Relaxed structures from a DFT study of interstitial H in amorphous In-Ga-Zn oxide (In:Ga:Zn = 2:2:1)

They can include metastable forms and reference structures, such as a clean host or a free molecule. Learned potentials proposed many of the starting structures, and made any amorphous part.

A periodic cell (Ga28HIn28O98Zn14, charge +1), relaxed in HSE06:
169
Lattice="12.8371 0 0 0 12.8371 0 0 0 12.8371" pbc="T T T"
O 6.223 1.496 0.255
O 6.727 9.353 0.315
O 4.613 11.37 0.309
O 0.354 0.067 0.423
Ga 7.841 0.622 0.416
O 9.244 1.749 0.597
O 2.577 4.985 0.575
Ga 11.592 11.977 0.574
In 5.627 3.476 0.726
O 6.491 6.458 0.739
Ga 11.193 8.801 0.697
Ga 1.316 10.02 0.891
Ga 2.569 3.173 1.082
In 1.062 6.394 1.075
In 8.203 10.56 1.121
O 9.393 5.047 1.204
O 2.05 8.37 1.195
O 12.347 10.246 1.242
O 9.475 8.903 1.28
O 12.536 4.68 1.499
O 3.296 0.747 1.553
O 11.981 7.405 1.636
Ga 7.715 5.592 1.782
Ga 1.457 0.347 1.928
In 5.937 8.124 1.912
O 2.175 11.274 1.892
O 10.407 12.057 1.908
O 7.512 12.387 1.928
Zn 10.976 5.792 2.039
O 7.142 3.844 2.094
Ga 4.022 11.17 2.066
In 9.302 3.002 2.201
O 1.442 2.374 2.332
O 4.205 3.438 2.378
O 11.263 2.438 2.604
O 4.499 9.477 2.739
Ga 12.811 3.364 2.84
O 4.37 6.721 2.833
O 7.363 9.528 2.925
O 7.637 6.834 3.11
In 4.41 1.313 3.19
O 1.295 6.61 3.169
In 2.819 8.125 3.162
Zn 12.305 10.764 3.228
O 0.281 12.833 3.307
In 10.908 0.524 3.408
In 9.079 8.34 3.373
Ga 4.197 5.015 3.47
O 4.808 12.007 3.537
Ga 7.508 0.206 3.66
O 6.342 1.708 3.74
O 10.909 9.274 3.702
O 8.978 1.337 3.752
O 10.492 6.43 3.861
In 12.374 7.729 3.899
O 0.831 9.471 3.865
O 8.761 4.025 4.02
Ga 6.919 3.471 4.098
O 5.779 4.853 4.422
In 6.043 10.289 4.356
O 12.802 4.057 4.537
O 2.918 4.579 4.706
O 11.348 11.719 4.723
Zn 6.625 6.545 4.8
O 3.402 1.18 4.944
Zn 1.274 5.559 4.881
O 7.46 11.717 4.926
Ga 9.75 5.265 5.075
O 5.906 8.247 5.209
O 2.852 8.532 5.206
In 0.357 0.084 5.439
Ga 10.496 10.145 5.375
O 11.252 1.394 5.504
Zn 9.167 2.365 5.502
O 9.07 8.834 5.527
Ga 1.407 9.703 5.608
O 0.388 7.035 5.684
O 1.882 11.557 5.816
In 2.716 2.9 5.87
O 7.143 3.046 5.984
Ga 12.176 3.046 6.004
In 3.924 12.342 6.028
O 0.915 1.963 6.139
O 10.386 3.89 6.124
O 8.206 6.011 6.066
Ga 4.397 8.608 6.114
O 4.742 10.453 6.237
O 11.981 9.501 6.301
Ga 10.541 0.241 6.85
O 8.71 0.953 6.842
Ga 9.115 7.548 6.809
O 9.792 11.305 6.805
O 5.869 0.058 6.938
Ga 6.126 1.833 6.993
O 10.701 6.588 6.951
In 7.723 11.8 7.133
O 4.356 2.381 7.263
In 12.457 7.759 7.44
O 12.405 12.333 7.439
In 7.424 4.527 7.511
O 1.454 9.576 7.481
O 2.481 4.172 7.613
O 12.49 3.833 7.713
O 5.516 5.227 7.903
O 4.101 8.133 7.862
Zn 11.346 10.527 7.901
Zn 1.423 11.531 7.991
O 6.778 10.104 8.086
Ga 4.206 3.997 8.236
In 10.799 4.878 8.217
O 3.389 12.201 8.198
O 10.794 1.318 8.378
O 8.723 7.798 8.546
O 6.798 2.607 8.556
Ga 2.415 8.501 8.6
In 4.776 10.49 8.612
Ga 1.14 3.479 8.712
O 9.021 4.054 8.687
O 1.194 7.183 8.817
In 8.814 1.754 8.877
Zn 4.99 6.78 8.952
O 11.72 8.966 9.066
Ga 11.898 0.172 9.341
O 8.238 12.397 9.308
In 3.545 1.149 9.365
O 1.512 1.795 9.365
Ga 7.482 8.964 9.371
O 10.832 11.488 9.53
O 11.487 6.185 9.748
O 3.137 9.717 9.762
O 4.117 3.206 9.892
O 0.614 11.823 9.879
O 6.298 7.72 10.027
O 1.153 4.565 10.214
In 10.198 7.916 10.162
Ga 0.437 6.279 10.253
O 5.353 0.845 10.531
O 4.015 6.043 10.547
O 8.8 9.616 10.484
O 5.642 10.726 10.528
Zn 6.742 12.315 10.512
In 6.327 2.726 10.625
Ga 9.334 11.392 10.666
In 12.263 10.207 10.786
Zn 2.357 11.174 10.768
O 8.326 2.015 10.856
O 11.733 1.09 10.969
O 2.801 0.15 11.213
In 2.952 4.41 11.348
In 0.914 1.085 11.409
O 8.93 6.759 11.494
Zn 10.123 2.059 11.677
O 10.893 3.834 11.699
In 5.683 6.604 11.692
O 6.251 4.412 11.809
O 1.154 6.863 11.819
O 11.456 8.511 11.763
O 1.346 9.945 11.88
Zn 9.691 5.15 12.034
Zn 2.586 8.161 11.955
O 10.783 11.201 12.005
Ga 5.33 9.928 12.141
O 8.087 11.982 12.114
H 8.69 7.353 12.217
O 4.438 8.319 12.32
O 1.296 2.841 12.418
In 4.389 0.577 12.519
O 3.883 2.776 12.59
Zn 12.511 3.744 12.564

A periodic cell (Ga28HIn28O98Zn14, charge -1), relaxed in r2SCAN:
169
Lattice="12.8371 0 0 0 12.8371 0 0 0 12.8371" pbc="T T T"
O 6.769 9.091 0.021
O 6.232 1.544 0.335
O 0.368 0.101 0.426
O 4.806 11.385 0.377
Ga 7.779 0.544 0.5
O 9.246 1.591 0.606
O 2.64 5.038 0.587
Ga 11.659 11.923 0.584
In 5.641 3.613 0.687
Ga 11.165 8.78 0.681
Ga 1.337 9.915 0.8
O 6.513 6.36 0.899
In 8.046 10.42 0.999
Ga 2.571 3.219 1.06
In 1.029 6.384 1.08
O 1.996 8.294 1.247
O 12.371 10.178 1.238
O 9.399 4.929 1.264
O 9.461 8.926 1.303
O 12.559 4.644 1.425
O 3.331 0.665 1.551
O 11.943 7.388 1.638
In 5.546 8.089 1.638
O 2.156 11.227 1.806
Ga 1.474 0.319 1.923
Ga 7.82 5.561 1.913
Zn 10.947 5.761 1.9
O 10.541 11.987 1.977
O 7.482 12.261 1.971
In 9.32 2.97 2.124
O 7.125 3.807 2.125
Ga 3.988 11.204 2.058
O 1.489 2.371 2.323
O 4.201 3.449 2.363
O 11.288 2.428 2.592
Ga 12.833 3.369 2.796
O 4.265 6.737 2.831
O 7.177 9.354 2.762
O 4.393 9.499 2.778
In 4.418 1.345 3.171
O 1.237 6.541 3.207
In 2.682 8.154 3.225
Zn 12.254 10.72 3.189
In 9.012 8.368 3.349
O 0.334 12.83 3.327
In 10.945 0.528 3.413
O 7.886 6.643 3.354
Ga 4.159 5.023 3.455
O 4.744 12 3.599
Ga 7.515 0.142 3.679
O 8.979 1.27 3.727
O 10.872 9.249 3.728
O 6.346 1.656 3.8
O 10.589 6.331 3.835
In 12.313 7.653 3.909
O 0.796 9.422 3.89
Ga 6.907 3.45 4.081
O 8.774 3.914 4.052
In 5.992 10.188 4.291
O 5.749 4.843 4.394
O 0.018 4.008 4.528
O 2.917 4.596 4.73
O 11.377 11.701 4.733
Zn 6.596 6.523 4.796
O 3.365 1.19 4.916
Zn 1.259 5.555 4.936
O 7.457 11.595 4.888
Ga 9.697 5.263 5.012
O 5.881 8.195 5.236
O 2.797 8.463 5.284
Ga 10.491 10.147 5.383
In 0.362 0.042 5.45
O 11.229 1.408 5.494
Zn 9.165 2.363 5.464
O 9.015 8.871 5.525
O 0.381 7.037 5.735
Ga 1.301 9.619 5.675
In 2.69 2.894 5.867
O 1.861 11.483 5.85
In 3.922 12.288 5.916
Ga 12.179 3.023 5.979
O 7.11 3.108 5.982
O 10.386 3.923 6.129
O 8.187 5.996 6.091
Ga 4.37 8.551 6.148
O 0.911 1.923 6.181
O 4.729 10.4 6.216
O 12.009 9.526 6.319
O 5.84 0.092 6.812
O 8.696 0.98 6.81
Ga 9.06 7.57 6.803
O 9.77 11.307 6.809
Ga 10.52 0.262 6.864
O 10.669 6.656 6.902
Ga 6.129 1.856 6.951
In 7.679 11.821 7.081
O 4.358 2.418 7.291
O 12.358 12.352 7.421
In 7.428 4.559 7.543
In 12.425 7.755 7.502
O 2.466 4.223 7.588
O 1.46 9.515 7.551
O 12.519 3.814 7.676
O 4.146 8.122 7.925
Zn 11.28 10.513 7.928
Zn 1.451 11.485 7.976
In 10.834 4.91 8.095
O 5.537 5.303 8.067
O 6.748 10.14 8.063
O 3.421 12.172 8.15
Ga 4.187 4.075 8.21
O 10.761 1.331 8.401
O 6.836 2.61 8.517
O 8.65 7.831 8.537
In 4.72 10.432 8.57
Ga 1.154 3.469 8.703
Ga 2.427 8.417 8.666
O 9.043 4.243 8.797
O 1.17 7.13 8.824
In 8.792 1.698 8.986
O 11.586 8.924 9.071
Zn 4.973 6.817 9.229
O 8.092 12.477 9.214
Ga 11.966 0.171 9.307
In 3.616 1.132 9.301
O 1.622 1.8 9.325
Ga 7.521 9.089 9.355
O 10.857 11.507 9.54
O 11.498 6.161 9.671
O 3.154 9.628 9.836
O 0.665 11.772 9.777
O 4.132 3.31 9.889
O 6.287 7.906 10.142
O 1.106 4.515 10.224
In 10.088 7.777 10.248
Ga 0.408 6.24 10.265
O 5.396 0.924 10.52
O 3.655 6.298 10.528
O 8.816 9.736 10.479
O 5.511 10.79 10.505
Zn 6.691 12.285 10.493
In 6.238 2.874 10.561
Ga 9.384 11.56 10.746
O 8.319 2.625 10.844
In 12.207 10.153 10.756
Zn 2.332 11.122 10.754
O 11.955 1.116 10.888
Zn 9.232 4.478 10.945
H 9.602 0.427 10.96
O 2.886 0.094 11.194
O 8.828 6.344 11.19
In 2.956 4.48 11.343
In 1.055 1.098 11.418
Zn 10.193 1.825 11.696
O 10.803 3.655 11.663
O 6.196 4.592 11.738
In 6.888 6.731 11.738
O 1.107 6.842 11.829
Zn 2.88 7.653 11.776
O 11.393 8.428 11.756
O 1.206 10.016 11.832
Ga 5.289 9.91 12.076
O 10.777 11.129 12.066
O 7.893 11.912 12.156
O 1.315 2.9 12.417
Zn 12.444 3.722 12.441
In 4.455 0.582 12.521
O 3.913 2.8 12.575
O 4.315 8.473 12.646

A periodic cell (Ga28HIn28O98Zn14, charge -1), relaxed in HSE06:
169
Lattice="12.8371 0 0 0 12.8371 0 0 0 12.8371" pbc="T T T"
O 6.726 9.16 0.06
O 0.38 0.115 0.433
O 6.212 1.513 0.356
O 4.767 11.41 0.376
Ga 7.772 0.537 0.512
O 9.221 1.602 0.616
O 2.617 5.044 0.574
Ga 11.688 11.918 0.578
In 5.643 3.558 0.7
Ga 11.155 8.781 0.683
Ga 1.334 9.914 0.796
O 6.569 6.415 0.869
In 8.028 10.423 1.018
Ga 2.564 3.236 1.062
In 1.011 6.393 1.081
O 1.984 8.292 1.248
O 12.371 10.168 1.228
O 9.402 4.922 1.29
O 9.462 8.964 1.322
O 12.56 4.65 1.438
O 3.329 0.662 1.577
O 11.933 7.391 1.639
In 5.542 8.101 1.602
O 2.145 11.225 1.806
Ga 1.471 0.322 1.935
Ga 7.821 5.57 1.906
Zn 10.948 5.761 1.931
O 10.611 11.998 1.997
O 7.509 12.257 1.985
In 9.317 2.972 2.13
O 7.115 3.827 2.122
Ga 3.971 11.207 2.06
O 1.481 2.383 2.305
O 4.202 3.449 2.365
O 11.279 2.441 2.606
Ga 12.832 3.368 2.801
O 4.276 6.728 2.803
O 7.179 9.356 2.779
O 4.397 9.498 2.755
In 4.425 1.336 3.177
O 1.236 6.557 3.199
In 2.7 8.137 3.201
Zn 12.208 10.721 3.178
O 0.343 0.028 3.351
In 10.96 0.544 3.425
O 7.923 6.64 3.354
In 9.001 8.389 3.355
Ga 4.172 5.023 3.457
O 4.732 11.987 3.603
Ga 7.524 0.143 3.69
O 8.99 1.261 3.734
O 10.862 9.241 3.74
O 6.354 1.66 3.774
O 10.621 6.316 3.856
In 12.318 7.665 3.917
O 0.778 9.434 3.889
Ga 6.903 3.454 4.081
O 8.765 3.902 4.051
In 5.979 10.19 4.279
O 5.763 4.859 4.389
O 0.034 4.002 4.529
O 2.928 4.594 4.731
O 11.368 11.71 4.738
Zn 6.619 6.543 4.788
O 3.415 1.208 4.935
Zn 1.261 5.559 4.921
O 7.424 11.598 4.894
Ga 9.689 5.254 4.997
O 5.875 8.212 5.226
O 2.83 8.497 5.239
Ga 10.481 10.151 5.388
In 0.352 0.041 5.459
O 11.23 1.413 5.508
Zn 9.175 2.361 5.469
O 9.015 8.864 5.526
Ga 1.347 9.64 5.634
O 0.396 7.056 5.727
O 1.87 11.505 5.846
In 2.698 2.896 5.868
In 3.93 12.302 5.928
Ga 12.189 3.022 5.976
O 7.099 3.107 5.982
O 10.397 3.933 6.117
O 8.205 5.994 6.096
O 0.923 1.922 6.159
Ga 4.376 8.559 6.152
O 4.712 10.409 6.246
O 11.963 9.528 6.337
O 5.847 0.093 6.813
O 8.695 0.979 6.812
Ga 9.081 7.568 6.805
O 9.75 11.314 6.803
Ga 10.518 0.256 6.867
O 10.692 6.674 6.928
Ga 6.129 1.855 6.958
In 7.671 11.816 7.085
O 4.363 2.416 7.298
O 12.345 12.356 7.414
In 7.436 4.549 7.536
In 12.44 7.784 7.483
O 1.449 9.507 7.498
O 2.48 4.21 7.586
O 12.515 3.8 7.678
O 4.121 8.069 7.901
Zn 11.249 10.498 7.936
Zn 1.445 11.478 7.958
In 10.848 4.922 8.079
O 5.554 5.277 8.084
O 6.737 10.138 8.084
O 3.424 12.208 8.148
Ga 4.197 4.061 8.216
O 10.743 1.301 8.418
O 6.846 2.607 8.514
O 8.667 7.854 8.533
Ga 2.425 8.434 8.625
In 4.724 10.483 8.566
Ga 1.158 3.476 8.697
O 9.055 4.272 8.769
O 1.164 7.163 8.83
In 8.78 1.651 8.986
O 11.597 8.909 9.084
Zn 4.965 6.812 9.22
O 8.061 12.466 9.203
Ga 11.951 0.141 9.315
In 3.606 1.141 9.319
O 1.627 1.819 9.34
Ga 7.515 9.076 9.366
O 10.842 11.484 9.546
O 11.499 6.136 9.686
O 0.648 11.744 9.747
O 3.142 9.679 9.754
O 4.142 3.3 9.895
O 6.311 7.858 10.15
O 1.132 4.538 10.201
In 10.095 7.761 10.237
Ga 0.412 6.249 10.257
O 5.384 0.927 10.538
In 6.247 2.858 10.547
O 8.804 9.729 10.489
O 5.496 10.794 10.509
Zn 6.688 12.282 10.514
O 3.694 6.257 10.562
Zn 2.307 11.131 10.738
O 8.32 2.613 10.809
In 12.198 10.138 10.758
Ga 9.386 11.538 10.765
H 9.579 0.411 10.937
O 11.956 1.069 10.9
Zn 9.281 4.457 10.894
O 2.865 0.11 11.195
O 8.842 6.318 11.161
In 2.947 4.455 11.343
In 1.045 1.121 11.421
Zn 10.188 1.81 11.705
O 10.817 3.628 11.661
In 6.902 6.626 11.692
O 6.208 4.538 11.765
O 1.097 6.838 11.832
Zn 2.902 7.584 11.804
O 11.362 8.434 11.758
O 1.189 10.038 11.832
Ga 5.263 9.939 12.089
O 10.795 11.139 12.065
O 7.895 11.914 12.17
O 1.315 2.915 12.402
In 4.425 0.589 12.529
Zn 12.438 3.737 12.472
O 3.903 2.794 12.591
O 4.29 8.501 12.645

A periodic cell (Ga28HIn28O98Zn14, charge -1), relaxed in r2SCAN:
169
Lattice="12.8371 0 0 0 12.8371 0 0 0 12.8371" pbc="T T T"
O 6.872 9.466 0.088
O 6.2 1.474 0.285
O 0.255 0.106 0.408
Ga 7.807 0.582 0.372
O 4.731 11.481 0.416
Ga 11.562 11.908 0.545
O 9.217 1.691 0.554
O 2.556 4.982 0.59
O 6.666 6.617 0.623
In 5.706 3.498 0.674
Ga 11.224 8.8 0.773
Ga 1.35 9.983 0.821
In 1.042 6.406 1.05
Ga 2.55 3.151 1.051
O 9.352 4.956 1.161
O 9.457 8.858 1.222
In 8.318 10.632 1.177
O 1.993 8.352 1.264
O 12.363 10.256 1.297
O 12.502 4.66 1.421
O 3.231 0.857 1.471
Ga 7.728 5.629 1.742
O 11.975 7.372 1.666
In 5.651 8.142 1.673
O 2.158 11.298 1.841
O 10.263 11.987 1.809
Ga 1.412 0.375 1.87
Zn 10.919 5.764 1.896
O 7.436 12.391 1.915
In 9.279 2.97 2.148
O 7.088 3.907 2.144
Ga 3.989 11.195 2.091
O 1.419 2.382 2.342
O 4.199 3.438 2.337
O 11.251 2.366 2.528
O 4.319 6.713 2.734
Ga 12.761 3.362 2.778
O 4.437 9.51 2.806
O 7.272 9.455 2.768
In 4.377 1.36 3.155
O 1.276 6.55 3.183
O 7.747 6.712 3.175
In 2.755 8.108 3.21
In 10.87 0.452 3.349
In 9.045 8.304 3.325
Zn 12.424 10.713 3.264
O 0.274 12.801 3.271
Ga 4.172 5.014 3.417
O 4.766 12.074 3.535
Ga 7.444 0.221 3.647
O 8.961 1.28 3.721
O 10.931 9.235 3.654
O 6.314 1.742 3.794
O 10.541 6.354 3.795
In 12.341 7.646 3.914
O 8.79 3.909 4.012
O 0.878 9.402 3.954
Ga 6.901 3.516 4.136
In 6.038 10.218 4.294
O 5.715 4.878 4.429
O 12.748 4.054 4.48
O 2.905 4.581 4.675
O 11.359 11.67 4.657
Zn 6.66 6.525 4.776
Zn 1.246 5.51 4.883
O 7.418 11.689 4.869
O 3.406 1.207 4.951
Ga 9.733 5.224 4.984
O 5.951 8.211 5.204
O 2.916 8.413 5.29
Ga 10.481 10.116 5.329
In 0.387 0.098 5.405
O 11.244 1.393 5.435
O 9.015 8.829 5.409
Zn 9.153 2.388 5.471
Ga 1.556 9.676 5.644
O 0.332 6.952 5.711
O 1.923 11.54 5.792
In 2.749 2.926 5.89
O 8.281 5.994 5.917
Ga 12.169 3.044 5.965
O 7.157 3.214 6.03
In 3.983 12.347 6.008
O 0.929 1.993 6.096
O 10.413 3.923 6.127
O 4.772 10.439 6.143
Ga 4.491 8.572 6.179
O 11.828 9.49 6.425
O 9.735 11.357 6.691
Ga 10.571 0.217 6.786
O 8.693 0.993 6.799
Ga 9.04 7.615 6.826
O 5.884 0.167 6.907
Ga 6.176 1.957 6.986
In 7.682 11.828 7.072
O 10.637 6.702 7.154
O 4.374 2.435 7.331
O 12.43 12.395 7.353
In 12.474 7.775 7.465
O 1.483 9.527 7.501
O 2.507 4.234 7.606
In 7.482 4.879 7.635
O 12.526 3.82 7.683
H 9.291 9.089 7.899
Zn 1.363 11.504 7.937
O 4.234 8.208 7.965
O 6.754 10.122 8.029
Zn 10.707 10.117 8.006
O 5.506 5.383 8.09
In 10.838 4.881 8.205
O 7.916 7.14 8.237
O 3.41 12.148 8.181
O 10.8 1.287 8.325
Ga 4.232 4.101 8.266
O 6.841 2.702 8.555
Ga 2.48 8.436 8.632
Ga 1.175 3.489 8.689
O 9.055 4.075 8.735
In 4.768 10.41 8.672
In 8.855 1.844 8.79
O 1.257 7.118 8.754
Ga 7.593 8.815 9.034
Ga 11.892 0.064 9.225
O 11.718 8.823 9.193
In 3.611 1.167 9.298
O 1.595 1.812 9.319
O 8.247 12.24 9.259
Zn 5.135 6.841 9.372
O 10.805 11.372 9.479
O 11.648 6.048 9.784
O 0.625 11.831 9.788
O 4.22 3.345 9.941
O 3.133 9.611 9.88
O 1.197 4.509 10.231
Ga 0.583 6.254 10.247
O 6.268 8.151 10.204
In 10.406 7.649 10.396
O 8.811 9.347 10.429
Zn 6.768 12.397 10.435
O 5.373 0.926 10.497
In 6.418 2.748 10.598
O 3.747 6.307 10.588
O 5.412 11.015 10.572
Ga 9.29 11.261 10.632
Zn 2.375 11.172 10.72
O 8.362 1.802 10.785
In 12.273 10.189 10.757
O 11.732 0.98 10.876
O 2.813 0.159 11.175
In 0.904 1.068 11.347
O 8.982 6.517 11.345
In 3.002 4.498 11.358
Zn 10.15 1.901 11.623
O 10.701 3.745 11.709
O 1.245 6.911 11.808
Zn 3.049 7.699 11.801
O 6.972 4.191 11.946
Zn 9.015 4.654 11.895
In 7.473 7.769 11.867
O 11.582 8.48 11.873
O 1.225 10.177 11.876
O 10.723 11.106 11.986
Ga 5.297 10.088 12.12
O 8.073 11.933 12.073
O 1.225 2.814 12.429
In 4.389 0.604 12.478
O 3.939 2.875 12.545
Zn 12.376 3.701 12.483
O 4.413 8.61 12.719

A periodic cell (Ga28HIn28O98Zn14, charge -1), relaxed in HSE06:
169
Lattice="12.8371 0 0 0 12.8371 0 0 0 12.8371" pbc="T T T"
O 6.869 9.454 0.076
O 6.183 1.437 0.317
O 0.266 0.107 0.406
Ga 7.799 0.562 0.403
O 4.715 11.475 0.401
O 9.174 1.712 0.547
Ga 11.574 11.907 0.538
O 2.545 4.988 0.581
O 6.695 6.642 0.635
In 5.715 3.458 0.683
Ga 11.225 8.803 0.785
Ga 1.343 9.974 0.817
Ga 2.551 3.166 1.051
In 1.032 6.406 1.056
O 9.353 4.95 1.176
In 8.291 10.614 1.17
O 1.99 8.346 1.26
O 9.468 8.892 1.255
O 12.364 10.253 1.3
O 12.504 4.663 1.428
O 3.237 0.834 1.491
O 11.975 7.375 1.672
In 5.641 8.144 1.657
Ga 7.732 5.63 1.75
O 2.152 11.288 1.832
O 10.297 12.019 1.807
Ga 1.413 0.369 1.871
Zn 10.922 5.764 1.917
O 7.465 12.369 1.938
In 9.279 2.963 2.148
O 7.08 3.917 2.139
Ga 3.98 11.195 2.077
O 1.414 2.381 2.314
O 4.2 3.431 2.339
O 11.245 2.371 2.536
O 4.325 6.705 2.725
Ga 12.763 3.355 2.774
O 7.256 9.445 2.763
O 4.431 9.505 2.781
In 4.392 1.343 3.154
O 1.277 6.567 3.183
O 7.804 6.701 3.187
In 2.769 8.096 3.193
In 9.041 8.327 3.335
Zn 12.415 10.709 3.268
O 0.284 12.811 3.283
In 10.881 0.456 3.351
Ga 4.181 5.006 3.419
O 4.783 12.068 3.496
Ga 7.455 0.217 3.663
O 8.972 1.27 3.726
O 10.934 9.226 3.679
O 6.327 1.741 3.77
O 10.569 6.342 3.807
In 12.348 7.654 3.924
O 8.786 3.894 4.003
O 0.881 9.41 3.966
Ga 6.901 3.512 4.134
In 6.021 10.235 4.273
O 5.731 4.886 4.416
O 12.774 4.039 4.473
O 2.916 4.577 4.679
O 11.36 11.674 4.656
Zn 6.669 6.542 4.757
Zn 1.247 5.512 4.874
O 7.393 11.692 4.883
O 3.469 1.216 4.967
Ga 9.725 5.215 4.962
O 5.956 8.228 5.189
O 2.951 8.425 5.26
Ga 10.473 10.13 5.341
In 0.378 0.098 5.409
O 11.244 1.395 5.449
O 9.014 8.832 5.41
Zn 9.166 2.386 5.467
Ga 1.633 9.71 5.608
O 0.319 6.951 5.713
O 1.939 11.572 5.8
In 2.761 2.92 5.884
O 8.292 5.99 5.91
Ga 12.182 3.041 5.955
O 7.151 3.217 6.027
O 0.945 1.989 6.068
O 10.434 3.936 6.105
O 4.753 10.458 6.1
In 3.999 12.373 6.054
Ga 4.512 8.591 6.176
O 11.767 9.499 6.469
O 9.718 11.38 6.684
Ga 10.568 0.223 6.802
O 8.691 1.014 6.823
Ga 9.039 7.611 6.814
O 5.906 0.178 6.93
Ga 6.187 1.967 7
In 7.68 11.827 7.095
O 10.639 6.735 7.192
O 4.382 2.429 7.336
O 12.424 12.413 7.348
O 1.474 9.524 7.45
In 12.477 7.81 7.454
O 2.517 4.211 7.598
In 7.474 4.905 7.623
O 12.524 3.8 7.682
H 9.226 9.112 7.905
Zn 1.339 11.495 7.922
O 4.222 8.215 7.951
O 6.718 10.114 8.018
Zn 10.659 10.103 8.029
O 5.501 5.37 8.097
In 10.862 4.905 8.179
O 7.892 7.147 8.202
O 3.432 12.167 8.192
O 10.792 1.272 8.348
Ga 4.237 4.083 8.269
O 6.844 2.741 8.557
Ga 2.473 8.461 8.599
Ga 1.181 3.486 8.681
O 9.072 4.108 8.678
In 4.764 10.427 8.692
In 8.877 1.925 8.76
O 1.245 7.154 8.759
Ga 7.583 8.815 9.02
Ga 11.882 0.047 9.239
O 11.707 8.808 9.212
In 3.608 1.171 9.32
O 1.603 1.819 9.33
O 8.229 12.161 9.275
Zn 5.114 6.836 9.37
O 10.798 11.36 9.488
O 11.652 6.027 9.797
O 3.113 9.654 9.828
O 0.612 11.806 9.769
O 4.215 3.33 9.942
O 1.224 4.526 10.204
Ga 0.59 6.259 10.238
O 6.272 8.132 10.194
In 10.415 7.626 10.407
O 8.802 9.318 10.429
O 5.37 0.929 10.515
Zn 6.771 12.398 10.453
In 6.428 2.734 10.589
O 3.758 6.278 10.614
O 5.416 11.005 10.579
Ga 9.28 11.232 10.634
O 8.369 1.79 10.732
Zn 2.339 11.182 10.72
In 12.257 10.174 10.758
O 11.745 0.969 10.883
O 2.801 0.169 11.182
O 8.974 6.516 11.342
In 0.903 1.089 11.354
In 2.997 4.476 11.357
Zn 10.136 1.888 11.616
O 10.691 3.726 11.725
O 1.228 6.897 11.816
Zn 3.053 7.641 11.84
In 7.464 7.763 11.849
Zn 9.021 4.661 11.918
O 11.555 8.481 11.884
O 1.201 10.175 11.876
O 6.96 4.151 11.955
O 10.731 11.109 11.982
Ga 5.292 10.083 12.121
O 8.077 11.926 12.097
O 1.225 2.833 12.413
In 4.373 0.6 12.487
Zn 12.367 3.711 12.497
O 3.937 2.871 12.56
O 4.417 8.599 12.713
